Relaxed surfaces of NiP (Pbca)

Miller indices refer to the conventional cell with roughly a = 4.9 Å, b = 6.9 Å, c = 6.0 Å. A slab's termination, or an adsorbate's site, needn't be the most stable one. Unless it was free, the lattice is the bulk crystal's, which may come from another functional.

A (010) slab (16 Ni and 16 P atoms), relaxed in RPBE:
32
Lattice="4.9313 0 0 0 6.0934 0 0 0 26.0042" pbc="T T F"
P 1.614 0.247 6.955
P 4.08 2.799 6.955
Ni 2.404 4.258 7.347
Ni 4.87 4.882 7.347
Ni 0.088 1.158 8.402
Ni 2.554 1.889 8.402
P 0.821 3.305 8.599
P 3.286 5.835 8.599
P 0.849 0.339 10.454
P 3.314 2.708 10.454
Ni 0.084 4.215 10.579
Ni 2.55 4.925 10.579
Ni 2.386 1.178 11.95
Ni 4.852 1.869 11.95
P 1.617 3.384 12.059
P 4.082 5.756 12.059
P 1.617 0.337 13.946
P 4.082 2.71 13.946
Ni 2.386 4.225 14.054
Ni 4.852 4.915 14.054
Ni 0.084 1.168 15.425
Ni 2.55 1.879 15.425
P 0.849 3.386 15.55
P 3.314 5.754 15.55
P 0.821 0.258 17.405
P 3.286 2.789 17.405
Ni 0.088 4.205 17.602
Ni 2.554 4.935 17.602
Ni 2.404 1.211 18.657
Ni 4.87 1.836 18.657
P 1.614 3.294 19.049
P 4.08 5.846 19.049

A (010) slab with H added as an adsorbate (1 H, 32 Ni and 32 P atoms), relaxed in RPBE with the first 32 atoms held:
65
Lattice="4.9313 6.0934 0 -4.9313 6.0934 0 0 0 26.0042" pbc="T T F"
P -0.851 2.799 5.705
P -3.317 6.341 5.705
P 1.614 6.341 5.705
P -0.851 8.893 5.705
Ni -2.527 4.258 6.097
Ni 2.404 4.258 6.097
Ni -0.061 4.882 6.097
Ni -0.061 10.976 6.097
Ni 0.088 1.158 7.152
Ni 0.088 7.252 7.152
Ni -2.378 7.982 7.152
Ni 2.554 7.982 7.152
P 0.821 3.305 7.349
P -1.645 5.835 7.349
P 3.286 5.835 7.349
P 0.821 9.398 7.349
P -1.617 2.708 9.204
P -4.083 6.432 9.204
P 0.849 6.432 9.204
P -1.617 8.801 9.204
Ni 0.084 4.215 9.329
Ni -2.382 4.925 9.329
Ni 2.55 4.925 9.329
Ni 0.084 10.308 9.329
Ni -0.079 1.869 10.7
Ni -2.545 7.272 10.7
Ni 2.386 7.272 10.7
Ni -0.079 7.962 10.7
P 1.617 3.384 10.809
P -0.849 5.756 10.809
P 4.082 5.756 10.809
P 1.617 9.477 10.809
P -0.839 2.71 12.707
P -3.318 6.438 12.704
P 1.625 6.43 12.699
P -0.842 8.816 12.691
Ni -2.54 4.232 12.801
Ni 2.391 4.232 12.806
Ni -0.076 4.918 12.8
Ni -0.076 11.02 12.809
Ni 0.089 1.166 14.209
Ni 0.089 7.263 14.162
Ni -2.376 7.979 14.173
Ni 2.558 7.974 14.191
P 0.854 3.39 14.295
P 3.316 5.746 14.316
P -1.609 5.763 14.296
P 0.853 9.477 14.288
P -1.61 2.825 16.148
P 0.825 6.363 16.141
P -1.623 8.9 16.149
P -3.991 6.379 16.156
Ni 0.119 10.342 16.316
Ni 0.127 4.219 16.36
Ni 2.56 4.941 16.393
Ni -2.316 4.956 16.38
Ni -0.018 1.848 17.383
Ni 2.415 7.347 17.397
Ni -0.027 7.96 17.394
Ni -2.472 7.329 17.452
P 4.076 5.879 17.723
P 1.645 3.307 17.827
P -0.793 5.877 17.831
P 1.636 9.421 17.791
H 4.371 5.426 19.047

A (010) slab with H added as an adsorbate (1 H, 32 Ni and 32 P atoms), relaxed in RPBE with the first 32 atoms held:
65
Lattice="4.9313 6.0934 0 -4.9313 6.0934 0 0 0 26.0042" pbc="T T F"
P -0.851 2.799 5.705
P -3.317 6.341 5.705
P 1.614 6.341 5.705
P -0.851 8.893 5.705
Ni -2.527 4.258 6.097
Ni 2.404 4.258 6.097
Ni -0.061 4.882 6.097
Ni -0.061 10.976 6.097
Ni 0.088 1.158 7.152
Ni 0.088 7.252 7.152
Ni -2.378 7.982 7.152
Ni 2.554 7.982 7.152
P 0.821 3.305 7.349
P -1.645 5.835 7.349
P 3.286 5.835 7.349
P 0.821 9.398 7.349
P -1.617 2.708 9.204
P -4.083 6.432 9.204
P 0.849 6.432 9.204
P -1.617 8.801 9.204
Ni 0.084 4.215 9.329
Ni -2.382 4.925 9.329
Ni 2.55 4.925 9.329
Ni 0.084 10.308 9.329
Ni -0.079 1.869 10.7
Ni -2.545 7.272 10.7
Ni 2.386 7.272 10.7
Ni -0.079 7.962 10.7
P 1.617 3.384 10.809
P -0.849 5.756 10.809
P 4.082 5.756 10.809
P 1.617 9.477 10.809
P -0.855 2.713 12.691
P -3.32 6.432 12.694
P 1.611 6.44 12.702
P -0.843 8.812 12.691
Ni -2.551 4.233 12.817
Ni 2.385 4.235 12.798
Ni -0.088 4.93 12.814
Ni -0.084 11.02 12.812
Ni 0.087 1.171 14.18
Ni 0.078 7.272 14.179
Ni -2.375 7.977 14.173
Ni 2.543 7.984 14.185
P 0.85 3.376 14.265
P -1.623 5.76 14.315
P 3.31 5.766 14.309
P 0.837 9.487 14.307
P -1.638 8.914 16.124
P -1.664 2.821 16.151
P -4.095 6.403 16.188
P 0.805 6.39 16.18
Ni 0.073 4.224 16.253
Ni -2.389 4.985 16.401
Ni 2.556 4.965 16.38
Ni 0.086 10.332 16.355
Ni -0.068 1.889 17.413
Ni 2.385 7.35 17.419
Ni -2.479 7.39 17.531
Ni -0.095 7.969 17.546
P 1.544 3.385 17.765
P -0.803 5.8 17.801
P 4.08 5.897 17.806
P 1.607 9.432 17.827
H -1.397 8.135 18.521

A (010) slab with S added as an adsorbate (32 Ni, 32 P and 1 S atoms), relaxed in RPBE with the first 32 atoms held:
65
Lattice="4.9313 6.0934 0 -4.9313 6.0934 0 0 0 26.0042" pbc="T T F"
P -0.851 2.799 5.705
P -3.317 6.341 5.705
P 1.614 6.341 5.705
P -0.851 8.893 5.705
Ni -2.527 4.258 6.097
Ni 2.404 4.258 6.097
Ni -0.061 4.882 6.097
Ni -0.061 10.976 6.097
Ni 0.088 1.158 7.152
Ni 0.088 7.252 7.152
Ni -2.378 7.982 7.152
Ni 2.554 7.982 7.152
P 0.821 3.305 7.349
P -1.645 5.835 7.349
P 3.286 5.835 7.349
P 0.821 9.398 7.349
P -1.617 2.708 9.204
P -4.083 6.432 9.204
P 0.849 6.432 9.204
P -1.617 8.801 9.204
Ni 0.084 4.215 9.329
Ni -2.382 4.925 9.329
Ni 2.55 4.925 9.329
Ni 0.084 10.308 9.329
Ni -0.079 1.869 10.7
Ni -2.545 7.272 10.7
Ni 2.386 7.272 10.7
Ni -0.079 7.962 10.7
P 1.617 3.384 10.809
P -0.849 5.756 10.809
P 4.082 5.756 10.809
P 1.617 9.477 10.809
P -0.857 2.719 12.686
P -3.312 6.429 12.686
P 1.618 6.419 12.697
P -0.853 8.8 12.704
Ni -2.555 4.22 12.811
Ni 2.381 4.216 12.831
Ni -0.09 4.917 12.814
Ni -0.08 11.006 12.797
Ni 0.085 1.168 14.151
Ni 0.08 7.251 14.177
Ni -2.393 7.964 14.184
Ni 2.549 7.968 14.17
P 0.841 3.379 14.302
P 3.321 5.747 14.306
P -1.628 5.759 14.302
P 0.833 9.466 14.299
P -1.619 2.765 16.142
P 0.82 6.349 16.15
P -4.03 6.393 16.09
P -1.688 8.819 16.224
Ni -2.356 4.921 16.339
Ni 2.554 4.93 16.322
Ni 0.103 4.193 16.372
Ni 0.092 10.288 16.361
Ni 2.43 7.289 17.438
Ni -0.068 7.893 17.433
Ni -0.056 1.884 17.513
P 4.142 5.832 17.713
Ni -2.601 7.244 17.68
P 1.653 3.345 17.839
P -0.846 5.815 17.832
P 1.626 9.361 17.779
S -4.331 6.615 19.211

A (010) slab with S added as an adsorbate (32 Ni, 32 P and 1 S atoms), relaxed in RPBE with the first 32 atoms held:
65
Lattice="4.9313 6.0934 0 -4.9313 6.0934 0 0 0 26.0042" pbc="T T F"
P -0.851 2.799 5.705
P -3.317 6.341 5.705
P 1.614 6.341 5.705
P -0.851 8.893 5.705
Ni -2.527 4.258 6.097
Ni 2.404 4.258 6.097
Ni -0.061 4.882 6.097
Ni -0.061 10.976 6.097
Ni 0.088 1.158 7.152
Ni 0.088 7.252 7.152
Ni -2.378 7.982 7.152
Ni 2.554 7.982 7.152
P 0.821 3.305 7.349
P -1.645 5.835 7.349
P 3.286 5.835 7.349
P 0.821 9.398 7.349
P -1.617 2.708 9.204
P -4.083 6.432 9.204
P 0.849 6.432 9.204
P -1.617 8.801 9.204
Ni 0.084 4.215 9.329
Ni -2.382 4.925 9.329
Ni 2.55 4.925 9.329
Ni 0.084 10.308 9.329
Ni -0.079 1.869 10.7
Ni -2.545 7.272 10.7
Ni 2.386 7.272 10.7
Ni -0.079 7.962 10.7
P 1.617 3.384 10.809
P -0.849 5.756 10.809
P 4.082 5.756 10.809
P 1.617 9.477 10.809
P -0.845 2.723 12.69
P -3.311 6.43 12.697
P 1.61 6.442 12.699
P -0.852 8.811 12.696
Ni -2.543 4.235 12.812
Ni 2.384 4.236 12.796
Ni -0.081 4.932 12.808
Ni -0.082 11.016 12.801
Ni 0.08 1.169 14.154
Ni 0.084 7.275 14.187
Ni -2.382 7.976 14.182
Ni 2.548 7.982 14.181
P 0.838 3.385 14.278
P -1.607 5.749 14.33
P 3.311 5.764 14.296
P 0.849 9.493 14.296
P -1.643 2.832 16.15
P -4.121 6.387 16.143
P 0.9 6.39 16.129
P -1.636 8.928 16.135
Ni 0.084 4.275 16.311
Ni 0.105 10.328 16.336
Ni -2.376 4.966 16.402
Ni 2.576 4.976 16.373
Ni -0.051 7.938 17.347
Ni -0.054 1.892 17.399
Ni 2.427 7.346 17.422
Ni -2.534 7.36 17.374
P 1.615 3.347 17.775
P 4.108 5.895 17.809
P 1.604 9.411 17.809
P -0.912 5.887 17.864
S -0.646 5.506 19.778

A (010) slab with S added as an adsorbate (32 Ni, 32 P and 1 S atoms), relaxed in RPBE with the first 32 atoms held:
65
Lattice="4.9313 6.0934 0 -4.9313 6.0934 0 0 0 26.0042" pbc="T T F"
P -0.851 2.799 5.705
P -3.317 6.341 5.705
P 1.614 6.341 5.705
P -0.851 8.893 5.705
Ni -2.527 4.258 6.097
Ni 2.404 4.258 6.097
Ni -0.061 4.882 6.097
Ni -0.061 10.976 6.097
Ni 0.088 1.158 7.152
Ni 0.088 7.252 7.152
Ni -2.378 7.982 7.152
Ni 2.554 7.982 7.152
P 0.821 3.305 7.349
P -1.645 5.835 7.349
P 3.286 5.835 7.349
P 0.821 9.398 7.349
P -1.617 2.708 9.204
P -4.083 6.432 9.204
P 0.849 6.432 9.204
P -1.617 8.801 9.204
Ni 0.084 4.215 9.329
Ni -2.382 4.925 9.329
Ni 2.55 4.925 9.329
Ni 0.084 10.308 9.329
Ni -0.079 1.869 10.7
Ni -2.545 7.272 10.7
Ni 2.386 7.272 10.7
Ni -0.079 7.962 10.7
P 1.617 3.384 10.809
P -0.849 5.756 10.809
P 4.082 5.756 10.809
P 1.617 9.477 10.809
P -0.854 2.697 12.697
P -3.314 6.429 12.702
P 1.612 6.416 12.684
P -0.852 8.808 12.7
Ni -2.555 4.203 12.82
Ni 2.384 4.222 12.809
Ni -0.082 4.9 12.799
Ni -0.081 11.008 12.805
Ni 0.079 1.167 14.197
Ni 0.083 7.247 14.158
Ni 2.541 7.944 14.182
Ni -2.381 7.978 14.18
P 0.851 3.381 14.3
P 3.317 5.736 14.302
P -1.626 5.752 14.278
P 0.835 9.465 14.311
P -1.603 2.746 16.131
P 0.893 6.4 16.132
P -4.087 6.353 16.163
P -1.653 8.845 16.202
Ni -2.391 4.892 16.301
Ni 0.131 4.176 16.367
Ni 2.58 4.931 16.358
Ni 0.094 10.266 16.382
Ni -0.03 1.829 17.433
Ni 2.454 7.303 17.427
Ni -2.52 7.255 17.536
Ni -0.043 7.92 17.535
P -0.865 5.751 17.64
P 1.632 3.301 17.842
P 4.12 5.834 17.808
P 1.634 9.377 17.816
S -0.944 6.846 19.411
